Relaxed structures from a DFT study of S substituting for Ni at the Σ5 (210)[001] symmetric tilt grain boundary in CsCl-type NiAl

They can include metastable forms and reference structures, such as a clean host or a free molecule. Learned potentials proposed many of the starting structures, and made any amorphous part.

A periodic cell (Al88Ni87S), relaxed in r2SCAN with the first 24 atoms held:
176
Lattice="5.7275 6.4036 0 -5.7275 6.4036 0 0 0 28.8485" pbc="T T T"
Al -2.148 4.396 0.746
Al 0.716 4.396 0.746
Al 3.58 4.396 0.746
Al 0.716 10.8 0.746
Ni -3.58 6.177 1.605
Ni -0.716 6.177 1.605
Ni 2.148 6.177 1.605
Ni 5.012 6.177 1.605
Al 0.716 1.721 1.888
Al -2.148 8.125 1.888
Al 0.716 8.125 1.888
Al 3.58 8.125 1.888
Ni -2.148 4.043 27.233
Ni 0.716 4.044 27.233
Ni 3.58 4.043 27.233
Ni 0.716 10.447 27.233
Al -0.716 2.226 28.099
Al -3.58 8.63 28.099
Al -0.716 8.63 28.099
Al 2.148 8.63 28.099
Ni -5.012 6.721 28.502
Ni -2.148 6.721 28.502
Ni 0.716 6.721 28.502
Ni 3.58 6.721 28.502
Ni -0.722 3.612 2.633
Ni 2.143 3.613 2.635
Ni -0.721 10.013 2.634
Ni 2.142 10.016 2.635
Al -2.156 5.535 3.382
Al 0.708 5.534 3.383
Al 3.572 5.533 3.382
Al 0.708 11.937 3.382
Ni -0.729 1.11 3.917
Ni -3.59 7.514 3.916
Ni -0.727 7.513 3.924
Ni 2.135 7.513 3.917
Al -2.164 2.982 4.569
Al 0.701 2.982 4.568
Al -2.161 9.385 4.572
Al 0.702 9.385 4.573
Ni -3.596 4.878 5.253
Ni -0.734 4.877 5.25
Ni 2.131 4.876 5.251
Ni -0.732 11.281 5.251
Al -5.034 6.818 5.855
Al -2.167 6.817 5.861
Al 0.694 6.815 5.862
Al 3.56 6.817 5.857
Ni -0.74 2.32 6.473
Ni -3.607 8.715 6.471
Ni -0.736 8.723 6.492
Ni 2.128 8.714 6.477
Al 3.554 4.245 7.148
Al 0.691 10.648 7.149
Al -2.176 4.248 7.155
Al 0.689 4.248 7.152
Ni -3.615 6.181 7.785
Ni -0.746 6.178 7.796
Ni 2.123 6.178 7.787
Ni 4.983 6.183 7.782
Al 0.674 1.698 8.415
Al -2.187 8.089 8.414
Al 0.693 8.083 8.426
Al 3.554 8.099 8.419
Ni -0.748 9.997 9.047
Ni -0.751 3.642 9.062
Ni 2.116 3.632 9.051
Ni 2.105 10.03 9.057
Al -2.202 5.538 9.721
Al 0.691 5.544 9.72
Al 3.547 5.527 9.697
Al 0.673 11.927 9.702
Ni -3.642 7.453 10.332
Ni -0.763 1.037 10.386
Ni -0.77 7.434 10.371
Ni 2.142 7.439 10.362
Al -2.195 3.003 10.928
Al 0.683 3.006 10.927
Al -2.218 9.353 10.941
Al 0.69 9.34 10.956
Ni -0.759 4.901 11.646
Ni -0.774 11.206 11.554
Ni -3.676 4.871 11.684
Ni 2.146 4.888 11.68
Al -5.081 6.804 12.258
Al -2.226 6.804 12.299
Al 0.67 6.824 12.286
Al 3.596 6.767 12.332
Ni -0.754 2.422 12.742
Ni 2.03 2.3 12.793
Ni -0.812 8.746 12.805
Ni 2.216 8.653 12.792
Al 3.486 4.131 13.612
Al -2.187 4.18 13.642
Al 0.665 4.179 13.638
Al 0.747 10.382 13.568
Ni -3.651 6.039 14.096
Ni -0.758 6.087 14.071
Ni 2.067 6.067 14.08
S -0.357 12.31 14.44
Al -0.672 2.16 15.155
Al -3.541 8.411 15.163
Al -0.686 8.404 15.177
Al 2.212 8.369 15.17
Ni 3.751 6.587 15.943
Ni -2.144 6.635 16.041
Ni 0.717 6.63 16.033
Ni -5.003 6.685 16.118
Al -3.522 4.67 16.348
Al -0.69 4.704 16.336
Al 2.18 4.692 16.301
Al -0.659 11.005 16.547
Ni -2.099 2.76 17.067
Ni 0.747 2.78 17.073
Ni -2.143 9.18 17.075
Ni 0.786 9.162 17.06
Al 2.204 7.233 17.777
Al -0.69 7.268 17.824
Al -0.699 0.868 17.875
Al -3.528 7.274 17.863
Ni -2.106 5.289 18.371
Ni 0.744 5.284 18.35
Ni 3.593 5.284 18.365
Ni 0.786 11.7 18.388
Al -0.686 3.407 19.02
Al 2.172 3.41 19.022
Al -0.677 9.802 19.036
Al 2.188 9.803 19.012
Ni 0.747 1.515 19.723
Ni -2.106 7.925 19.722
Ni 0.756 7.912 19.689
Ni 3.589 7.908 19.699
Al -3.543 5.975 20.326
Al -0.683 5.971 20.308
Al 2.168 5.965 20.307
Al 5.037 5.967 20.317
Ni -2.123 4.063 20.926
Ni 0.739 4.059 20.929
Ni 3.607 4.057 20.933
Ni 0.749 10.469 20.927
Al -0.701 2.126 21.61
Al -3.555 8.533 21.618
Al -0.681 8.532 21.613
Al 2.169 8.53 21.609
Ni 0.737 6.587 22.25
Ni 3.595 6.587 22.246
Ni -4.993 6.595 22.252
Ni -2.118 6.594 22.251
Al -3.559 4.675 22.87
Al -0.698 4.67 22.869
Al 2.166 4.67 22.87
Al -0.695 11.077 22.87
Ni -2.135 2.736 23.526
Ni 0.729 2.735 23.527
Ni -2.128 9.139 23.528
Ni 0.736 9.139 23.526
Al -0.705 0.833 24.171
Al -3.565 7.237 24.171
Al -0.698 7.237 24.173
Al 2.162 7.235 24.171
Ni -2.134 5.326 24.803
Ni 0.727 5.321 24.803
Ni 3.59 5.322 24.802
Ni 0.728 11.728 24.802
Al -0.709 3.393 25.401
Al 2.156 3.392 25.401
Al -0.706 9.798 25.401
Al 2.157 9.799 25.401
Ni 0.722 1.505 26.11
Ni -2.14 7.91 26.108
Ni 0.725 7.91 26.11
Ni 3.587 7.909 26.111
Al -3.575 5.967 26.732
Al -0.711 5.967 26.733
Al 2.152 5.966 26.733
Al 5.016 5.967 26.732

A periodic cell (Al88Ni87S), relaxed in r2SCAN with the first 24 atoms held:
176
Lattice="5.7275 6.4036 0 -5.7275 6.4036 0 0 0 28.8485" pbc="T T T"
Al -2.148 4.396 0.746
Al 0.716 4.396 0.746
Al 3.58 4.396 0.746
Al 0.716 10.8 0.746
Ni -3.58 6.177 1.605
Ni -0.716 6.177 1.605
Ni 2.148 6.177 1.605
Ni 5.012 6.177 1.605
Al 0.716 1.721 1.888
Al -2.148 8.125 1.888
Al 0.716 8.125 1.888
Al 3.58 8.125 1.888
Ni -2.148 4.043 27.233
Ni 0.716 4.044 27.233
Ni 3.58 4.043 27.233
Ni 0.716 10.447 27.233
Al -0.716 2.226 28.099
Al -3.58 8.63 28.099
Al -0.716 8.63 28.099
Al 2.148 8.63 28.099
Ni -5.012 6.721 28.502
Ni -2.148 6.721 28.502
Ni 0.716 6.721 28.502
Ni 3.58 6.721 28.502
Ni -0.714 3.611 2.634
Ni 2.149 3.612 2.634
Ni -0.717 10.015 2.634
Ni 2.147 10.015 2.633
Al -2.148 5.53 3.384
Al 0.716 5.532 3.383
Al 3.58 5.534 3.382
Al 0.716 11.936 3.382
Ni -0.714 1.108 3.918
Ni -3.577 7.508 3.918
Ni -0.719 7.508 3.918
Ni 2.144 7.512 3.918
Al -2.149 2.98 4.566
Al 0.72 2.98 4.568
Al -2.148 9.383 4.569
Al 0.71 9.384 4.568
Ni -3.583 4.871 5.254
Ni -0.714 4.871 5.254
Ni 2.15 4.876 5.255
Ni -0.719 11.281 5.254
Al -5.011 6.812 5.86
Al -2.149 6.807 5.864
Al 0.712 6.812 5.86
Al 3.578 6.816 5.856
Ni -0.712 2.315 6.465
Ni -3.576 8.712 6.475
Ni -0.722 8.712 6.475
Ni 2.141 8.719 6.465
Al -2.15 4.242 7.153
Al 0.721 4.239 7.155
Al 3.578 4.238 7.158
Al 0.707 10.643 7.155
Ni -3.586 6.166 7.797
Ni -0.714 6.166 7.797
Ni 2.148 6.176 7.785
Ni 5.007 6.176 7.785
Al 0.716 1.688 8.41
Al -2.15 8.081 8.421
Al 0.71 8.092 8.411
Al 3.577 8.103 8.392
Ni -0.713 3.626 9.06
Ni 2.151 3.609 9.073
Ni -0.725 10.013 9.073
Ni 2.138 10.029 9.06
Al -2.151 5.527 9.725
Al 0.728 5.522 9.713
Al 3.577 5.52 9.709
Al 0.697 11.926 9.713
Ni -0.743 1.059 10.317
Ni 2.167 7.461 10.318
Ni -3.592 7.429 10.355
Ni -0.711 7.428 10.357
Al -2.152 2.992 10.934
Al 0.711 2.963 10.95
Al 0.712 9.367 10.95
Al -2.152 9.334 10.965
Ni 2.172 4.825 11.655
Ni -3.608 4.875 11.667
Ni -0.697 4.876 11.668
Ni -0.748 11.227 11.656
Al -5.086 6.796 12.221
Al 0.781 6.796 12.223
Al -2.153 6.77 12.317
Al 3.575 6.79 12.257
Ni -0.746 2.324 12.783
Ni -3.603 8.666 12.804
Ni -0.702 8.666 12.804
Ni 2.169 8.728 12.783
Al 0.753 4.09 13.622
Al -2.153 4.176 13.571
Al 0.669 10.493 13.623
Al 3.576 4.073 13.652
Ni 2.189 6.029 14.068
Ni 4.961 6.029 14.068
Ni -3.858 6.069 14.082
Ni -0.449 6.068 14.086
Al -0.742 2.022 15.152
Al -3.631 8.428 15.188
Al -0.672 8.428 15.189
Al 2.168 8.427 15.153
S -2.156 6.317 15.296
Ni -5.147 6.654 16.084
Ni 0.846 6.655 16.084
Ni 3.576 6.655 16.051
Al 2.169 4.677 16.316
Al -0.743 11.08 16.317
Al -3.664 4.671 16.381
Al -0.636 4.672 16.378
Ni -2.149 2.87 17.029
Ni 0.75 2.747 17.082
Ni -2.152 9.216 17.088
Ni 0.674 9.15 17.083
Al -3.585 7.244 17.796
Al -0.716 7.245 17.797
Al -0.755 0.896 17.867
Al 2.182 7.301 17.867
Ni 0.707 5.302 18.347
Ni 0.72 11.705 18.347
Ni -2.149 5.286 18.416
Ni 3.576 5.292 18.362
Al -0.715 3.414 19.026
Al 2.143 3.416 19.021
Al -0.717 9.82 19.021
Al 2.142 9.818 19.025
Ni -2.15 7.89 19.63
Ni 0.713 1.524 19.709
Ni 0.714 7.928 19.708
Ni 3.578 7.932 19.747
Al -3.587 5.976 20.315
Al -0.712 5.976 20.316
Al 2.145 5.979 20.314
Al 5.01 5.978 20.314
Ni 0.717 4.076 20.927
Ni 3.578 4.068 20.921
Ni 0.711 10.479 20.926
Ni -2.149 4.06 20.952
Al -0.707 2.136 21.621
Al -3.57 8.531 21.593
Al -0.729 8.531 21.593
Al 2.135 8.539 21.621
Ni -2.15 6.588 22.244
Ni -5.012 6.597 22.251
Ni 0.714 6.598 22.252
Ni 3.579 6.603 22.256
Al -3.587 4.677 22.875
Al -0.711 4.678 22.875
Al 2.149 4.677 22.867
Al -0.72 11.08 22.867
Ni -2.149 2.747 23.523
Ni 0.728 2.735 23.524
Ni -2.149 9.142 23.516
Ni 0.702 9.139 23.524
Al -0.714 0.839 24.173
Al -3.577 7.237 24.17
Al -0.72 7.237 24.17
Al 2.145 7.243 24.173
Ni -2.148 5.321 24.805
Ni 0.718 5.326 24.804
Ni 3.579 5.331 24.802
Ni 0.713 11.729 24.803
Al -0.712 3.395 25.399
Al 2.15 3.396 25.399
Al -0.719 9.799 25.399
Al 2.144 9.798 25.4
Ni 0.718 1.508 26.111
Ni -2.149 7.91 26.109
Ni 0.713 7.911 26.111
Ni 3.58 7.912 26.106
Al -3.58 5.967 26.732
Al -0.716 5.967 26.732
Al 2.147 5.969 26.733
Al 5.012 5.968 26.732

A periodic cell (Al88Ni87S), relaxed in r2SCAN with the first 24 atoms held:
176
Lattice="5.7275 6.4036 0 -5.7275 6.4036 0 0 0 28.8485" pbc="T T T"
Al -2.148 4.396 0.746
Al 0.716 4.396 0.746
Al 3.58 4.396 0.746
Al 0.716 10.8 0.746
Ni -3.58 6.177 1.605
Ni -0.716 6.177 1.605
Ni 2.148 6.177 1.605
Ni 5.012 6.177 1.605
Al 0.716 1.721 1.888
Al -2.148 8.125 1.888
Al 0.716 8.125 1.888
Al 3.58 8.125 1.888
Ni -2.148 4.043 27.233
Ni 0.716 4.044 27.233
Ni 3.58 4.043 27.233
Ni 0.716 10.447 27.233
Al -0.716 2.226 28.099
Al -3.58 8.63 28.099
Al -0.716 8.63 28.099
Al 2.148 8.63 28.099
Ni -5.012 6.721 28.502
Ni -2.148 6.721 28.502
Ni 0.716 6.721 28.502
Ni 3.58 6.721 28.502
Ni -0.713 3.613 2.63
Ni 2.148 3.615 2.631
Ni -0.711 10.018 2.634
Ni 2.155 10.018 2.629
Al -2.144 5.538 3.385
Al 0.719 5.537 3.384
Al 3.584 5.536 3.382
Al 0.723 11.94 3.383
Ni -0.712 1.113 3.915
Ni -3.579 7.521 3.914
Ni -0.708 7.517 3.912
Ni 2.159 7.517 3.914
Al -2.137 2.992 4.569
Al 0.715 2.992 4.567
Al -2.14 9.392 4.562
Al 0.73 9.392 4.564
Ni -3.571 4.882 5.258
Ni -0.712 4.901 5.275
Ni 2.159 4.878 5.252
Ni -0.704 11.283 5.252
Al -2.143 6.831 5.848
Al -5.004 6.824 5.857
Al 0.732 6.827 5.85
Al 3.593 6.821 5.858
Ni -0.708 2.322 6.477
Ni -3.576 8.735 6.458
Ni -0.699 8.736 6.456
Ni 2.166 8.725 6.468
Al -2.14 4.245 7.164
Al 0.723 4.253 7.152
Al 3.602 4.258 7.156
Al 0.729 10.658 7.161
Ni -3.566 6.194 7.78
Ni -0.708 6.189 7.771
Ni 2.164 6.189 7.78
Ni 5.03 6.19 7.794
Al 0.737 1.707 8.416
Al -2.139 8.123 8.374
Al 0.738 8.112 8.391
Al 3.592 8.107 8.423
Ni 2.158 3.653 9.04
Ni -0.691 3.611 9.086
Ni -0.686 10.047 9.101
Ni 2.15 10.027 9.083
Al -2.141 5.514 9.692
Al 0.736 5.533 9.7
Al -4.979 5.568 9.709
Al 3.592 5.576 9.711
Ni -0.714 7.422 10.214
Ni -3.506 7.492 10.334
Ni -0.683 1.079 10.367
Ni 2.132 7.48 10.365
Al -2.119 9.422 10.913
Al -2.123 2.988 10.963
Al 0.771 2.995 10.975
Al 0.683 9.363 10.994
Ni -0.681 11.388 11.614
Ni -3.626 4.813 11.664
Ni -0.685 4.887 11.659
Ni 2.198 4.895 11.652
Al -2.183 6.692 12.187
Al 0.694 6.835 12.213
Al 3.604 6.845 12.314
Al -4.95 6.857 12.282
Ni -0.675 2.349 12.814
Ni 2.2 8.742 12.809
Ni -3.477 8.774 12.849
S -1.216 8.603 13.292
Al 0.757 10.573 13.631
Al -2.129 4.159 13.661
Al 0.728 4.185 13.656
Al 3.498 4.42 13.683
Ni 2.001 6.218 14.049
Ni -3.548 6.079 14.089
Ni -0.737 6.069 14.085
Ni 5.108 6.067 14.066
Al -0.764 1.977 15.176
Al -3.646 8.395 15.228
Al 2.093 8.419 15.187
Al -0.72 8.369 15.473
Ni 3.546 6.579 15.997
Ni -5.029 6.608 16.06
Ni -2.188 6.596 16.086
Ni 0.69 6.586 16.076
Al 2.111 4.647 16.333
Al -3.602 4.662 16.339
Al -0.749 4.658 16.345
Al -0.733 11.058 16.327
Ni -2.177 2.761 17.074
Ni 0.656 2.758 17.098
Ni -2.219 9.173 17.131
Ni 0.743 9.181 17.147
Al 2.143 7.23 17.831
Al 4.97 7.227 17.82
Al -3.619 7.237 17.858
Al -0.739 7.221 17.887
Ni 3.555 5.25 18.358
Ni -2.174 5.263 18.384
Ni 0.694 5.256 18.375
Ni 0.689 11.658 18.37
Al -0.747 3.384 19.032
Al 2.107 3.386 19.045
Al -0.739 9.788 19.04
Al 2.144 9.792 19.049
Ni 0.674 1.481 19.714
Ni -2.18 7.901 19.721
Ni 0.712 7.896 19.719
Ni 3.564 7.881 19.712
Al 2.13 5.947 20.317
Al 4.989 5.942 20.315
Al -3.602 5.951 20.323
Al -0.734 5.954 20.328
Ni 0.692 4.049 20.939
Ni 3.558 4.041 20.942
Ni -2.159 4.051 20.943
Ni 0.7 10.449 20.941
Al -0.735 2.112 21.62
Al -3.604 8.516 21.619
Al -0.73 8.517 21.617
Al 2.139 8.517 21.62
Ni -5.03 6.577 22.254
Ni -2.164 6.583 22.256
Ni 0.706 6.583 22.254
Ni 3.566 6.574 22.252
Al -3.592 4.663 22.877
Al -0.728 4.666 22.879
Al 2.133 4.661 22.876
Al -0.729 11.063 22.876
Ni -2.157 2.73 23.534
Ni 0.703 2.727 23.533
Ni -2.16 9.129 23.53
Ni 0.707 9.131 23.529
Al -0.727 0.825 24.175
Al -3.592 7.229 24.175
Al -0.724 7.23 24.175
Al 2.141 7.23 24.175
Ni -2.156 5.32 24.808
Ni 0.709 5.319 24.806
Ni 3.572 5.317 24.806
Ni 0.707 11.72 24.806
Al -0.721 3.39 25.404
Al 2.142 3.389 25.403
Al -0.721 9.791 25.403
Al 2.142 9.793 25.404
Ni 0.71 1.503 26.112
Ni -2.154 7.905 26.11
Ni 0.712 7.906 26.111
Ni 3.576 7.908 26.113
Al -3.583 5.965 26.735
Al -0.718 5.965 26.735
Al 2.145 5.965 26.734
Al 5.009 5.965 26.735

A periodic cell (Al88Ni87S), relaxed in r2SCAN with the first 24 atoms held:
176
Lattice="5.7275 6.4036 0 -5.7275 6.4036 0 0 0 28.8485" pbc="T T T"
Al -2.148 4.396 0.746
Al 0.716 4.396 0.746
Al 3.58 4.396 0.746
Al 0.716 10.8 0.746
Ni -3.58 6.177 1.605
Ni -0.716 6.177 1.605
Ni 2.148 6.177 1.605
Ni 5.012 6.177 1.605
Al 0.716 1.721 1.888
Al -2.148 8.125 1.888
Al 0.716 8.125 1.888
Al 3.58 8.125 1.888
Ni -2.148 4.043 27.233
Ni 0.716 4.044 27.233
Ni 3.58 4.043 27.233
Ni 0.716 10.447 27.233
Al -0.716 2.226 28.099
Al -3.58 8.63 28.099
Al -0.716 8.63 28.099
Al 2.148 8.63 28.099
Ni -5.012 6.721 28.502
Ni -2.148 6.721 28.502
Ni 0.716 6.721 28.502
Ni 3.58 6.721 28.502
Ni -0.717 3.613 2.632
Ni 2.147 3.613 2.635
Ni -0.714 10.017 2.635
Ni 2.149 10.016 2.631
Al -2.148 5.538 3.381
Al 0.715 5.537 3.382
Al 3.58 5.534 3.382
Al 0.717 11.94 3.381
Ni -0.718 1.111 3.916
Ni -3.582 7.518 3.917
Ni -0.715 7.517 3.917
Ni 2.149 7.515 3.916
Al -2.148 2.987 4.567
Al 0.71 2.987 4.568
Al -2.148 9.391 4.569
Al 0.721 9.391 4.568
Ni -3.576 4.887 5.251
Ni -0.721 4.888 5.251
Ni 2.143 4.881 5.251
Ni -0.711 11.284 5.251
Al -5.012 6.824 5.859
Al -2.149 6.83 5.857
Al 0.715 6.824 5.858
Al 3.579 6.818 5.859
Ni -0.725 2.319 6.473
Ni -3.589 8.732 6.47
Ni -0.709 8.733 6.471
Ni 2.154 8.723 6.473
Al 0.699 4.257 7.15
Al 3.578 4.257 7.147
Al -2.149 4.257 7.153
Al 0.73 10.661 7.15
Ni -3.576 6.202 7.794
Ni -0.723 6.202 7.794
Ni 2.142 6.184 7.787
Ni 5.014 6.184 7.788
Al 0.704 1.705 8.413
Al -2.15 8.121 8.399
Al 0.724 8.109 8.412
Al 3.578 8.097 8.426
Ni 2.122 3.651 9.04
Ni -0.696 10.054 9.041
Ni -0.742 3.635 9.072
Ni 2.169 10.039 9.071
Al -2.15 5.547 9.724
Al 0.694 5.546 9.71
Al 3.577 5.546 9.706
Al 0.733 11.95 9.71
Ni -3.576 7.468 10.332
Ni -0.725 7.469 10.329
Ni -0.713 1.032 10.371
Ni 2.138 7.435 10.371
Al 0.688 2.985 10.924
Al -2.152 9.421 10.874
Al 0.739 9.39 10.922
Al -2.151 2.949 10.98
Ni 2.118 4.892 11.628
Ni -0.694 11.295 11.629
Ni -3.56 4.857 11.666
Ni -0.741 4.856 11.667
Al -4.978 6.798 12.294
Al -2.15 6.825 12.302
Al 0.675 6.798 12.293
Al 3.576 6.797 12.31
Ni -3.562 8.778 12.676
Ni -0.74 8.781 12.672
Ni -0.678 2.287 12.822
Ni 2.101 8.691 12.823
Al -2.152 4.078 13.641
Al 0.718 4.141 13.624
Al 3.575 4.175 13.565
Al 0.71 10.548 13.625
Ni -3.551 5.986 14.082
Ni -0.746 5.981 14.082
Ni 2.121 6.039 14.086
Ni 5.031 6.038 14.087
Al -3.925 8.278 14.898
Al -0.367 8.27 14.886
Al -0.81 1.955 15.21
Al 2.239 8.362 15.211
Ni -2.15 6.693 16.016
Ni 3.575 6.492 16.071
Ni -5.034 6.607 16.067
Ni 0.735 6.606 16.069
S -2.138 9.047 16.157
Al -3.554 4.691 16.314
Al -0.745 4.69 16.314
Al 2.084 4.633 16.36
Al -0.658 11.042 16.362
Ni -2.148 2.777 17.097
Ni 0.565 2.763 17.101
Ni 0.863 9.166 17.103
Al -0.735 0.831 17.85
Al -3.613 7.244 17.84
Al -0.688 7.243 17.841
Al 2.162 7.236 17.851
Ni 0.744 5.233 18.36
Ni -2.15 5.326 18.353
Ni 3.577 5.326 18.446
Ni 0.684 11.635 18.359
Al -0.738 3.406 19.043
Al 2.159 3.374 19
Al -0.732 9.778 19.001
Al 2.167 9.81 19.043
Ni 0.732 1.507 19.703
Ni -2.15 7.866 19.74
Ni 0.695 7.912 19.703
Ni 3.577 7.881 19.721
Al -3.589 5.943 20.318
Al -0.71 5.943 20.318
Al 2.128 5.961 20.334
Al 5.028 5.96 20.334
Ni -2.149 4.037 20.947
Ni 0.719 4.045 20.932
Ni 3.578 4.044 20.901
Ni 0.71 10.449 20.931
Al -0.713 2.118 21.618
Al -3.583 8.525 21.62
Al -0.716 8.525 21.62
Al 2.142 8.522 21.618
Ni -2.149 6.595 22.239
Ni 3.578 6.586 22.249
Ni -5.01 6.588 22.256
Ni 0.712 6.589 22.258
Al -3.583 4.667 22.873
Al -0.715 4.667 22.873
Al 2.149 4.665 22.868
Al -0.719 11.069 22.867
Ni -2.148 2.733 23.535
Ni 0.716 2.731 23.532
Ni -2.148 9.139 23.53
Ni 0.715 9.135 23.531
Al -0.716 0.828 24.174
Al -3.58 7.234 24.175
Al -0.717 7.234 24.175
Al 2.147 7.232 24.174
Ni -2.148 5.326 24.799
Ni 0.716 5.318 24.805
Ni 3.579 5.319 24.799
Ni 0.715 11.722 24.805
Al -0.716 3.393 25.403
Al 2.148 3.391 25.403
Al -0.717 9.794 25.403
Al 2.147 9.796 25.403
Ni 0.717 1.504 26.111
Ni -2.148 7.905 26.114
Ni 0.715 7.909 26.111
Ni 3.58 7.909 26.109
Al -3.58 5.965 26.733
Al -0.716 5.965 26.733
Al 2.148 5.966 26.732
Al 5.011 5.965 26.732

A periodic cell (Al88Ni87S), relaxed in r2SCAN with the first 24 atoms held:
176
Lattice="5.7275 6.4036 0 -5.7275 6.4036 0 0 0 28.8485" pbc="T T T"
Al -2.148 4.396 0.746
Al 0.716 4.396 0.746
Al 3.58 4.396 0.746
Al 0.716 10.8 0.746
Ni -3.58 6.177 1.605
Ni -0.716 6.177 1.605
Ni 2.148 6.177 1.605
Ni 5.012 6.177 1.605
Al 0.716 1.721 1.888
Al -2.148 8.125 1.888
Al 0.716 8.125 1.888
Al 3.58 8.125 1.888
Ni -2.148 4.043 27.233
Ni 0.716 4.044 27.233
Ni 3.58 4.043 27.233
Ni 0.716 10.447 27.233
Al -0.716 2.226 28.099
Al -3.58 8.63 28.099
Al -0.716 8.63 28.099
Al 2.148 8.63 28.099
Ni -5.012 6.721 28.502
Ni -2.148 6.721 28.502
Ni 0.716 6.721 28.502
Ni 3.58 6.721 28.502
Ni -0.716 3.618 2.635
Ni 2.147 3.618 2.637
Ni -0.715 10.018 2.632
Ni 2.149 10.022 2.638
Al -2.145 5.549 3.386
Al 0.713 5.549 3.386
Al 3.579 5.545 3.385
Al 0.716 11.949 3.385
Ni -0.717 1.12 3.922
Ni -3.582 7.526 3.92
Ni -0.716 7.539 3.936
Ni 2.149 7.526 3.921
Al -2.144 3.002 4.575
Al 0.712 3.002 4.575
Al -2.152 9.41 4.575
Al 0.719 9.41 4.575
Ni -3.572 4.904 5.255
Ni -0.717 4.906 5.261
Ni 2.139 4.903 5.255
Ni -0.717 11.314 5.257
Al -5.015 6.846 5.872
Al -2.148 6.848 5.869
Al 0.714 6.848 5.87
Al 3.581 6.845 5.872
Ni -0.717 2.347 6.487
Ni -3.591 8.756 6.482
Ni -0.717 8.77 6.501
Ni 2.157 8.755 6.481
Al 3.563 4.291 7.147
Al 0.729 10.694 7.148
Al -2.147 4.284 7.174
Al 0.713 4.284 7.174
Ni -3.581 6.224 7.795
Ni -0.718 6.208 7.808
Ni 2.146 6.224 7.796
Ni 5.01 6.214 7.836
Al 0.723 1.752 8.427
Al -2.166 8.128 8.421
Al 0.73 8.127 8.42
Al 3.57 8.155 8.427
Ni -0.718 10.031 8.981
Ni -0.718 3.672 9.109
Ni 2.167 3.705 9.102
Ni 2.124 10.107 9.102
Al -2.137 5.598 9.736
Al 0.701 5.599 9.736
Al 3.594 5.583 9.743
Al 0.697 11.986 9.743
Ni -0.717 1.167 10.333
Ni -3.612 7.46 10.382
Ni 2.176 7.46 10.383
Ni -0.719 7.554 10.362
Al -2.184 9.422 10.93
Al 0.748 9.419 10.93
Al -2.158 3.028 10.98
Al 0.722 3.029 10.979
Ni -3.477 4.942 11.678
Ni -0.717 4.916 11.692
Ni 2.04 4.943 11.677
S -0.714 11.167 12.14
Al -4.943 6.905 12.341
Al -2.107 6.904 12.323
Al 0.669 6.904 12.324
Al 3.509 6.902 12.341
Ni -0.718 2.323 12.796
Ni -3.532 8.827 12.826
Ni 2.096 8.824 12.825
Ni -0.719 8.911 12.819
Al -2.124 4.134 13.681
Al 0.687 4.136 13.681
Al 3.45 4.114 14.018
Ni 5.013 6.004 14.03
Al 0.842 10.515 14.018
Ni -0.72 6.028 14.098
Ni -3.505 6.063 14.076
Ni 2.068 6.064 14.074
Al -0.72 1.917 15.162
Al -3.611 8.322 15.188
Al 2.171 8.321 15.188
Al -0.72 8.352 15.173
Ni -5.022 6.508 16.008
Ni 3.586 6.506 16.006
Ni -2.13 6.575 16.056
Ni 0.69 6.573 16.055
Al -0.721 4.614 16.345
Al -3.524 4.628 16.402
Al 2.086 4.628 16.403
Al -0.718 11.001 16.4
Ni -2.123 2.696 17.076
Ni 0.682 2.696 17.076
Ni -2.186 9.137 17.06
Ni 0.746 9.137 17.061
Al -3.593 7.201 17.816
Al -0.719 7.236 17.834
Al 2.155 7.2 17.815
Al 5.008 7.178 17.812
Ni 3.564 5.228 18.376
Ni -2.128 5.253 18.387
Ni 0.691 5.252 18.387
Ni 0.727 11.632 18.376
Al -0.719 3.351 19.022
Al 2.129 3.353 19.015
Al -0.718 9.758 19.009
Al 2.161 9.757 19.015
Ni 0.708 1.451 19.695
Ni -2.158 7.872 19.704
Ni 0.722 7.871 19.704
Ni 3.582 7.854 19.694
Al -3.58 5.929 20.316
Al -0.718 5.938 20.325
Al 2.144 5.928 20.316
Al 5.01 5.92 20.312
Ni -2.147 4.026 20.925
Ni 0.711 4.026 20.925
Ni 3.574 4.017 20.917
Ni 0.718 10.421 20.917
Al -0.718 2.094 21.606
Al -3.587 8.498 21.606
Al -0.717 8.5 21.606
Al 2.152 8.498 21.606
Ni -5.015 6.564 22.245
Ni 3.58 6.564 22.245
Ni -2.151 6.569 22.253
Ni 0.717 6.568 22.253
Al -3.581 4.648 22.865
Al -0.717 4.649 22.868
Al 2.147 4.647 22.865
Al -0.717 11.049 22.862
Ni -2.148 2.718 23.523
Ni 0.714 2.718 23.522
Ni -2.15 9.118 23.521
Ni 0.716 9.118 23.521
Al -0.717 0.816 24.169
Al -3.583 7.22 24.17
Al -0.716 7.221 24.171
Al 2.15 7.22 24.17
Ni -2.15 5.311 24.8
Ni 0.717 5.31 24.801
Ni 3.58 5.308 24.798
Ni 0.714 11.711 24.798
Al -0.716 3.384 25.399
Al 2.147 3.383 25.399
Al -0.716 9.786 25.398
Al 2.148 9.786 25.399
Ni 0.715 1.5 26.109
Ni -2.149 7.902 26.109
Ni 0.716 7.902 26.109
Ni 3.581 7.903 26.109
Al -3.581 5.962 26.73
Al -0.716 5.962 26.731
Al 2.149 5.963 26.731
Al 5.012 5.962 26.73
